Relaxed crystal structures

RbNpF6 (Fm-3m), relaxed in r2SCAN:
{"group": "Fm-3m", "cell": {"a": 9.749}, "sites": [["Rb", "4a", 0, 0, 0], ["Np", "4b", 0.5, 0.5, 0.5], ["F", "24e", 0.2879, 0, 0]]}

Rb3Fe4F13 (I4/mmm), relaxed in r2SCAN:
{"group": "I4/mmm", "cell": {"a": 3.945, "c": 35.818}, "sites": [["Rb", "2b", 0, 0, 0.5], ["Rb", "4e", 0, 0, 0.3682], ["Fe", "4e", 0, 0, 0.0613], ["Fe", "4e", 0, 0, 0.2047], ["F", "2a", 0, 0, 0], ["F", "4e", 0, 0, 0.1161], ["F", "4e", 0, 0, 0.2542], ["F", "8g", 0, 0.5, 0.0585], ["F", "8g", 0, 0.5, 0.1881]]}

Rb3Zn2Ga2F13 (I4/mmm), no spin, relaxed in r2SCAN:
{"group": "I4/mmm", "cell": {"a": 4.007, "c": 32.033}, "sites": [["Rb", "2b", 0, 0, 0.5], ["Rb", "4e", 0, 0, 0.3705], ["Zn", "4e", 0, 0, 0.0657], ["Ga", "4e", 0, 0, 0.1967], ["F", "2a", 0, 0, 0], ["F", "4e", 0, 0, 0.1338], ["F", "4e", 0, 0, 0.2507], ["F", "8g", 0, 0.5, 0.0652], ["F", "8g", 0, 0.5, 0.1874]]}

RbAs2F7 (C2/m), relaxed in r2SCAN:
{"group": "C2/m", "cell": {"a": 7.877, "b": 6.539, "c": 7.048, "beta": 110.2}, "sites": [["Rb", "2b", 0, 0.5, 0], ["As", "4i", 0.1698, 0, 0.3164], ["F", "2a", 0, 0, 0], ["F", "4i", 0.348, 0, 0.5581], ["F", "8j", 0.2806, 0.1952, 0.2337]]}

RbSb2F7 (C2/m), relaxed in r2SCAN:
{"group": "C2/m", "cell": {"a": 7.841, "b": 6.582, "c": 7.25, "beta": 109.18}, "sites": [["Rb", "2b", 0, 0.5, 0], ["Sb", "4i", 0.1546, 0, 0.3197], ["F", "2a", 0, 0, 0], ["F", "4i", 0.3569, 0, 0.5686], ["F", "8j", 0.2836, 0.2071, 0.2294]]}

Rb3AsF6 (C2/m), relaxed in r2SCAN:
{"group": "C2/m", "cell": {"a": 5.936, "b": 6.118, "c": 22.227, "beta": 93.97}, "sites": [["Rb", "4i", 0.7659, 0, 0.0619], ["Rb", "4i", 0.2974, 0, 0.1863], ["Rb", "4i", 0.8226, 0, 0.3096], ["As", "4i", 0.3358, 0, 0.4187], ["F", "4i", 0.2663, 0, 0.0623], ["F", "4i", 0.7987, 0, 0.1855], ["F", "4i", 0.3465, 0, 0.311], ["F", "4i", 0.2424, 0, 0.4925], ["F", "8j", 0.1381, 0.2064, 0.3967]]}

RbAl2F7 (P4/mmm), relaxed in r2SCAN:
{"group": "P4/mmm", "cell": {"a": 3.601, "c": 20.419}, "sites": [["Rb", "2h", 0.5, 0.5, 0.0825], ["Al", "2g", 0, 0, 0.2357], ["Al", "2g", 0, 0, 0.412], ["F", "1a", 0, 0, 0], ["F", "2g", 0, 0, 0.1491], ["F", "2g", 0, 0, 0.324], ["F", "1b", 0, 0, 0.5], ["F", "4i", 0, 0.5, 0.2365], ["F", "4i", 0, 0.5, 0.412]]}

RbAs2F7 (C2/c), relaxed in r2SCAN:
{"group": "C2/c", "cell": {"a": 19.609, "b": 4.652, "c": 9.464, "beta": 129.28}, "sites": [["Rb", "4e", 0, 0.4593, 0.25], ["As", "8f", 0.1476, -0.0017, 0.2058], ["F", "4a", 0, 0, 0], ["F", "8f", 0.1213, -0.0578, 0.351], ["F", "8f", 0.1269, 0.3717, 0.1879], ["F", "8f", 0.2598, 0.0512, 0.3955]]}

Rb3Ni4F12 (P4/mmm), relaxed in r2SCAN:
{"group": "P4/mmm", "cell": {"a": 3.996, "c": 15.988}, "sites": [["Rb", "2h", 0.5, 0.5, 0.2426], ["Rb", "1d", 0.5, 0.5, 0.5], ["Ni", "2g", 0, 0, 0.1161], ["Ni", "2g", 0, 0, 0.3714], ["F", "1a", 0, 0, 0], ["F", "2g", 0, 0, 0.2439], ["F", "1b", 0, 0, 0.5], ["F", "4i", 0, 0.5, 0.1235], ["F", "4i", 0, 0.5, 0.3726]]}

Rb3Mn4F12 (P4/mmm), relaxed in r2SCAN:
{"group": "P4/mmm", "cell": {"a": 4.142, "c": 16.579}, "sites": [["Rb", "2h", 0.5, 0.5, 0.2405], ["Rb", "1d", 0.5, 0.5, 0.5], ["Mn", "2g", 0, 0, 0.1163], ["Mn", "2g", 0, 0, 0.3705], ["F", "1a", 0, 0, 0], ["F", "2g", 0, 0, 0.2438], ["F", "1b", 0, 0, 0.5], ["F", "4i", 0, 0.5, 0.1264], ["F", "4i", 0, 0.5, 0.3732]]}

Rb3Mn4F12 (Im-3m), relaxed in r2SCAN:
{"group": "Im-3m", "cell": {"a": 8.284}, "sites": [["Rb", "6b", 0, 0.5, 0.5], ["Mn", "8c", 0.25, 0.25, 0.25], ["F", "24h", 0, 0.2549, 0.2549]]}

Rb3Mn4F12 (Pmmm), relaxed in r2SCAN:
{"group": "Pmmm", "cell": {"a": 11.64, "b": 5.879, "c": 4.15}, "sites": [["Rb", "2j", 0.2449, 0, 0.5], ["Rb", "1h", 0.5, 0.5, 0.5], ["Mn", "1a", 0, 0, 0], ["Mn", "2k", 0.2386, 0.5, 0], ["Mn", "1b", 0.5, 0, 0], ["F", "1c", 0, 0, 0.5], ["F", "2l", 0.2517, 0.5, 0.5], ["F", "1d", 0.5, 0, 0.5], ["F", "4y", 0.1263, 0.2366, 0], ["F", "4y", 0.3728, 0.2527, 0]]}
